Relaxed structures from a DFT study of these cases:
- a single Cu adatom on TiN(111), with a full layer of F in the places of the next N
- a 2-atom Cu cluster on TiN(111), with a full layer of F in the places of the next N
- a 3-atom Cu cluster on TiN(111), with a full layer of F in the places of the next N
- a 4-atom Cu cluster on TiN(111), with a full layer of F in the places of the next N
- a 5-atom Cu cluster on TiN(111), with a full layer of F in the places of the next N
- a 6-atom Cu cluster on TiN(111), with a full layer of F in the places of the next N

They can include metastable forms and reference structures, such as a clean host or a free molecule. Learned potentials proposed many of the starting structures, and made any amorphous part.

A slab (Cu6F12N36O12Ti48), relaxed in RPBE with the first 48 atoms held:
114
Lattice="10.3475 0 0 -5.1737 8.9612 0 0 0 27.9" pbc="T T F"
O 1.725 0 2
O 6.898 0 2
O -0.862 1.494 2
O 4.311 1.494 2
O 1.725 2.987 2
O 6.898 2.987 2
O -0.862 4.481 2
O 4.311 4.481 2
O -3.449 5.974 2
O 1.725 5.974 2
O -0.862 7.468 2
O 4.311 7.468 2
Ti 3.449 0 2.95
Ti 8.623 0 2.95
Ti 0.862 1.494 2.95
Ti 6.036 1.494 2.95
Ti -1.725 2.987 2.95
Ti 3.449 2.987 2.95
Ti 0.862 4.481 2.95
Ti 6.036 4.481 2.95
Ti -1.725 5.974 2.95
Ti 3.449 5.974 2.95
Ti -4.312 7.468 2.95
Ti 0.862 7.468 2.95
N 0 0 4.17
N 5.174 0 4.17
N 2.587 1.494 4.17
N 7.761 1.494 4.17
N 0 2.987 4.17
N 5.174 2.987 4.17
N -2.587 4.481 4.17
N 2.587 4.481 4.17
N 0 5.974 4.17
N 5.174 5.974 4.17
N -2.587 7.468 4.17
N 2.587 7.468 4.17
Ti 1.725 0 5.389
Ti 6.898 0 5.389
Ti -0.862 1.494 5.389
Ti 4.311 1.494 5.389
Ti 1.725 2.987 5.389
Ti 6.898 2.987 5.389
Ti -0.862 4.481 5.389
Ti 4.311 4.481 5.389
Ti -3.449 5.974 5.389
Ti 1.725 5.974 5.389
Ti -0.862 7.468 5.389
Ti 4.311 7.468 5.389
N 3.45 0 6.659
N 8.623 0.001 6.66
N 0.862 1.494 6.659
N 6.035 1.493 6.659
N -1.724 2.987 6.659
N 3.449 2.987 6.66
N 0.862 4.48 6.659
N 6.035 4.481 6.659
N -1.724 5.974 6.66
N 3.449 5.974 6.659
N -4.312 7.468 6.658
N 0.862 7.468 6.659
Ti 0.002 0 7.924
Ti 5.173 0 7.924
Ti 2.586 1.492 7.925
Ti 7.759 1.496 7.924
Ti -0.001 2.988 7.924
Ti 5.175 2.987 7.923
Ti 2.586 4.483 7.924
Ti 7.759 4.479 7.924
Ti 0.002 5.974 7.924
Ti 5.173 5.975 7.925
Ti -2.588 7.47 7.923
Ti 2.586 7.467 7.923
N 1.724 0 9.153
N 6.896 0.001 9.159
N -0.863 1.495 9.162
N 4.312 1.493 9.161
N 1.723 2.988 9.162
N 6.897 2.987 9.152
N -0.862 4.48 9.161
N 4.312 4.482 9.162
N 1.724 5.975 9.153
N 6.897 5.975 9.159
N -0.862 7.468 9.161
N 4.312 7.468 9.16
Ti 3.441 0.001 10.268
Ti 8.621 -0.001 10.268
Ti 0.866 1.488 10.269
Ti 6.039 1.5 10.268
Ti 3.449 2.987 10.269
Ti 8.615 2.989 10.268
Ti 0.865 4.487 10.269
Ti 6.041 4.475 10.268
Ti -1.727 5.974 10.268
Ti 3.441 5.976 10.268
Ti -4.308 7.474 10.268
Ti 0.867 7.463 10.268
F 5.173 0.001 11.567
F 2.588 1.493 11.575
F 7.76 1.493 11.579
F -0.003 2.987 11.563
F 5.174 2.988 11.577
F -2.588 4.483 11.58
F 2.588 4.482 11.574
F -0.004 5.977 11.577
F 5.173 5.975 11.566
F -2.587 7.467 11.579
F 2.587 7.47 11.58
F 5.17 8.959 11.577
Cu 0.555 0.532 16.046
Cu 2.628 1.683 16.072
Cu 0.519 2.902 16.066
Cu 4.662 2.9 16.059
Cu 2.629 4.119 16.074
Cu 0.558 5.271 16.067

A slab (Cu6F12N36O12Ti48), relaxed in PBEsol with the first 48 atoms held:
114
Lattice="10.3475 0 0 -5.1737 8.9612 0 0 0 27.9" pbc="T T F"
O 1.725 0 2
O 6.898 0 2
O -0.862 1.494 2
O 4.311 1.494 2
O 1.725 2.987 2
O 6.898 2.987 2
O -0.862 4.481 2
O 4.311 4.481 2
O -3.449 5.974 2
O 1.725 5.974 2
O -0.862 7.468 2
O 4.311 7.468 2
Ti 3.449 0 2.95
Ti 8.623 0 2.95
Ti 0.862 1.494 2.95
Ti 6.036 1.494 2.95
Ti -1.725 2.987 2.95
Ti 3.449 2.987 2.95
Ti 0.862 4.481 2.95
Ti 6.036 4.481 2.95
Ti -1.725 5.974 2.95
Ti 3.449 5.974 2.95
Ti -4.312 7.468 2.95
Ti 0.862 7.468 2.95
N 0 0 4.17
N 5.174 0 4.17
N 2.587 1.494 4.17
N 7.761 1.494 4.17
N 0 2.987 4.17
N 5.174 2.987 4.17
N -2.587 4.481 4.17
N 2.587 4.481 4.17
N 0 5.974 4.17
N 5.174 5.974 4.17
N -2.587 7.468 4.17
N 2.587 7.468 4.17
Ti 1.725 0 5.389
Ti 6.898 0 5.389
Ti -0.862 1.494 5.389
Ti 4.311 1.494 5.389
Ti 1.725 2.987 5.389
Ti 6.898 2.987 5.389
Ti -0.862 4.481 5.389
Ti 4.311 4.481 5.389
Ti -3.449 5.974 5.389
Ti 1.725 5.974 5.389
Ti -0.862 7.468 5.389
Ti 4.311 7.468 5.389
N 3.449 0.001 6.612
N 8.623 0 6.613
N 0.862 1.495 6.613
N 6.036 1.493 6.611
N -1.723 2.987 6.612
N 3.448 2.987 6.614
N 0.863 4.48 6.613
N 6.036 4.481 6.612
N -1.724 5.974 6.613
N 3.449 5.973 6.612
N -4.312 7.468 6.611
N 0.862 7.468 6.612
Ti 0.002 0 7.849
Ti 5.173 0.001 7.848
Ti 7.76 1.495 7.849
Ti 5.175 2.987 7.849
Ti -2.587 4.479 7.849
Ti 5.174 5.974 7.849
Ti -2.588 7.47 7.847
Ti 2.586 7.465 7.849
Ti 2.586 1.493 7.853
Ti 0 2.987 7.851
Ti 2.586 4.482 7.851
Ti 0.002 5.974 7.85
N 1.725 0 9.047
N 6.897 0.001 9.049
N 6.897 2.987 9.044
N -3.45 5.975 9.049
N 1.725 5.973 9.048
N 4.313 7.468 9.049
N -0.862 1.495 9.053
N 4.312 1.492 9.052
N 1.724 2.988 9.058
N -0.861 4.48 9.053
N 4.312 4.482 9.053
N -0.861 7.468 9.051
Ti 0.864 1.487 10.129
Ti 6.039 1.498 10.123
Ti 3.452 2.986 10.129
Ti 8.615 2.988 10.124
Ti 0.864 4.486 10.13
Ti 6.04 4.476 10.123
Ti -1.728 5.974 10.122
Ti 3.445 5.978 10.124
Ti -4.309 7.472 10.123
Ti 0.867 7.466 10.123
Ti -1.729 8.959 10.124
Ti 3.448 8.959 10.122
F 2.592 1.486 11.373
F 7.759 1.491 11.379
F -0.01 2.985 11.365
F 5.188 2.987 11.389
F -2.589 4.484 11.382
F 2.594 4.488 11.371
F -0.01 5.989 11.392
F 5.176 5.975 11.373
F -2.587 7.464 11.381
F 2.587 7.472 11.382
F 5.165 8.948 11.387
F 0.003 8.96 11.374
Cu 0.39 5.269 14.195
Cu 4.372 2.991 14.309
Cu 0.404 0.683 14.356
Cu 2.406 1.807 14.398
Cu 0.36 2.979 14.376
Cu 2.397 4.164 14.364

A slab (Cu6F12N36O12Ti48), relaxed in RPBE with the first 48 atoms held:
114
Lattice="10.3475 0 0 -5.1737 8.9612 0 0 0 27.9" pbc="T T F"
O 1.725 0 2
O 6.898 0 2
O -0.862 1.494 2
O 4.311 1.494 2
O 1.725 2.987 2
O 6.898 2.987 2
O -0.862 4.481 2
O 4.311 4.481 2
O -3.449 5.974 2
O 1.725 5.974 2
O -0.862 7.468 2
O 4.311 7.468 2
Ti 3.449 0 2.95
Ti 8.623 0 2.95
Ti 0.862 1.494 2.95
Ti 6.036 1.494 2.95
Ti -1.725 2.987 2.95
Ti 3.449 2.987 2.95
Ti 0.862 4.481 2.95
Ti 6.036 4.481 2.95
Ti -1.725 5.974 2.95
Ti 3.449 5.974 2.95
Ti -4.312 7.468 2.95
Ti 0.862 7.468 2.95
N 0 0 4.17
N 5.174 0 4.17
N 2.587 1.494 4.17
N 7.761 1.494 4.17
N 0 2.987 4.17
N 5.174 2.987 4.17
N -2.587 4.481 4.17
N 2.587 4.481 4.17
N 0 5.974 4.17
N 5.174 5.974 4.17
N -2.587 7.468 4.17
N 2.587 7.468 4.17
Ti 1.725 0 5.389
Ti 6.898 0 5.389
Ti -0.862 1.494 5.389
Ti 4.311 1.494 5.389
Ti 1.725 2.987 5.389
Ti 6.898 2.987 5.389
Ti -0.862 4.481 5.389
Ti 4.311 4.481 5.389
Ti -3.449 5.974 5.389
Ti 1.725 5.974 5.389
Ti -0.862 7.468 5.389
Ti 4.311 7.468 5.389
N 3.45 0 6.667
N 8.626 0 6.659
N 0.861 1.491 6.659
N 6.035 1.496 6.658
N -1.725 2.988 6.667
N 3.452 2.987 6.658
N 0.86 4.483 6.658
N 6.034 4.479 6.658
N -1.722 5.975 6.658
N 3.449 5.974 6.667
N -4.313 7.47 6.658
N 0.862 7.465 6.658
Ti 0 0 7.926
Ti 5.185 0 7.92
Ti 2.581 1.501 7.924
Ti 7.757 1.485 7.925
Ti 0.009 2.986 7.924
Ti 5.174 2.987 7.926
Ti -2.592 4.49 7.921
Ti 2.581 4.471 7.92
Ti 0 5.974 7.926
Ti 5.183 5.976 7.924
Ti -2.593 7.46 7.925
Ti 2.583 7.477 7.924
N 6.899 0 9.112
N 1.724 2.987 9.112
N -3.449 5.975 9.113
N 1.714 0 9.181
N -0.857 1.484 9.181
N 4.317 1.502 9.175
N 6.888 2.987 9.176
N -0.858 4.489 9.176
N 4.316 4.472 9.175
N 1.714 5.974 9.175
N -0.858 7.459 9.175
N 4.317 7.477 9.181
Ti 3.453 0 10.268
Ti 8.568 0 10.273
Ti 6.06 1.45 10.274
Ti 0.89 1.542 10.274
Ti -1.726 2.99 10.27
Ti 3.4 2.988 10.273
Ti 0.888 4.438 10.274
Ti 6.062 4.523 10.275
Ti -1.775 5.973 10.275
Ti 3.447 5.971 10.268
Ti -4.284 7.42 10.274
Ti 0.886 7.511 10.273
F 5.173 2.986 11.523
F 0.001 5.975 11.523
F -0.001 0.001 11.6
F 5.161 -0.001 11.602
F 2.593 1.483 11.601
F 7.768 1.503 11.6
F -0.012 2.985 11.6
F -2.58 4.468 11.599
F 2.594 4.492 11.602
F 5.159 5.975 11.601
F -2.58 7.481 11.601
F 2.593 7.457 11.601
Cu -5.163 8.944 14.13
Cu 1.538 1.48 15.318
Cu 3.124 8.384 15.325
Cu 5.036 6.799 15.406
Cu -3.233 7.99 15.403
Cu -0.048 0.092 16.459

A slab (Cu6F12N36O12Ti48), relaxed in PBEsol with the first 48 atoms held:
114
Lattice="10.3475 0 0 -5.1737 8.9612 0 0 0 27.9" pbc="T T F"
O 1.725 0 2
O 6.898 0 2
O -0.862 1.494 2
O 4.311 1.494 2
O 1.725 2.987 2
O 6.898 2.987 2
O -0.862 4.481 2
O 4.311 4.481 2
O -3.449 5.974 2
O 1.725 5.974 2
O -0.862 7.468 2
O 4.311 7.468 2
Ti 3.449 0 2.95
Ti 8.623 0 2.95
Ti 0.862 1.494 2.95
Ti 6.036 1.494 2.95
Ti -1.725 2.987 2.95
Ti 3.449 2.987 2.95
Ti 0.862 4.481 2.95
Ti 6.036 4.481 2.95
Ti -1.725 5.974 2.95
Ti 3.449 5.974 2.95
Ti -4.312 7.468 2.95
Ti 0.862 7.468 2.95
N 0 0 4.17
N 5.174 0 4.17
N 2.587 1.494 4.17
N 7.761 1.494 4.17
N 0 2.987 4.17
N 5.174 2.987 4.17
N -2.587 4.481 4.17
N 2.587 4.481 4.17
N 0 5.974 4.17
N 5.174 5.974 4.17
N -2.587 7.468 4.17
N 2.587 7.468 4.17
Ti 1.725 0 5.389
Ti 6.898 0 5.389
Ti -0.862 1.494 5.389
Ti 4.311 1.494 5.389
Ti 1.725 2.987 5.389
Ti 6.898 2.987 5.389
Ti -0.862 4.481 5.389
Ti 4.311 4.481 5.389
Ti -3.449 5.974 5.389
Ti 1.725 5.974 5.389
Ti -0.862 7.468 5.389
Ti 4.311 7.468 5.389
N 3.45 0 6.611
N 8.623 0 6.613
N 0.862 1.493 6.613
N 6.037 1.494 6.612
N -1.725 2.988 6.611
N 3.449 2.987 6.612
N 0.862 4.48 6.612
N 6.036 4.481 6.612
N -1.725 5.975 6.612
N 3.449 5.973 6.611
N -4.311 7.468 6.612
N 0.863 7.468 6.612
Ti 5.177 0 7.849
Ti 2.586 1.492 7.849
Ti 7.763 1.493 7.848
Ti -0.001 2.986 7.849
Ti -2.589 4.484 7.849
Ti 2.585 4.479 7.848
Ti 5.174 5.976 7.849
Ti -2.588 7.469 7.849
Ti 2.588 7.468 7.849
Ti 0.001 0 7.856
Ti 5.175 2.988 7.85
Ti 0.001 5.975 7.85
N 6.898 0 9.049
N 4.312 1.495 9.048
N 1.725 2.988 9.049
N 6.9 2.985 9.048
N -0.861 4.479 9.048
N 4.313 4.482 9.049
N 1.724 5.975 9.047
N -0.864 7.468 9.049
N 1.723 0 9.057
N -0.861 1.492 9.056
N -3.449 5.974 9.05
N 4.313 7.469 9.057
Ti 3.453 0.002 10.122
Ti 8.605 0.001 10.119
Ti 0.871 1.509 10.118
Ti 6.033 1.495 10.124
Ti -1.726 2.989 10.124
Ti 3.453 2.99 10.123
Ti 0.863 4.484 10.124
Ti 6.038 4.475 10.124
Ti -1.72 5.97 10.123
Ti 3.445 5.971 10.122
Ti -4.302 7.452 10.121
Ti 0.86 7.466 10.123
F 5.173 0 11.379
F 2.587 1.497 11.383
F 7.762 1.491 11.38
F 0.002 2.986 11.38
F 5.173 2.988 11.38
F -2.584 4.478 11.377
F 2.588 4.481 11.38
F 0 5.975 11.38
F 5.167 5.966 11.378
F -2.575 7.47 11.379
F 2.585 7.47 11.383
F -0.003 0.005 11.456
Cu -5.033 8.726 13.499
Cu 5.268 6.475 14.372
Cu -3.054 7.64 14.355
Cu 1.73 1.011 14.747
Cu 3.452 7.988 14.773
Cu -4.837 8.416 15.762
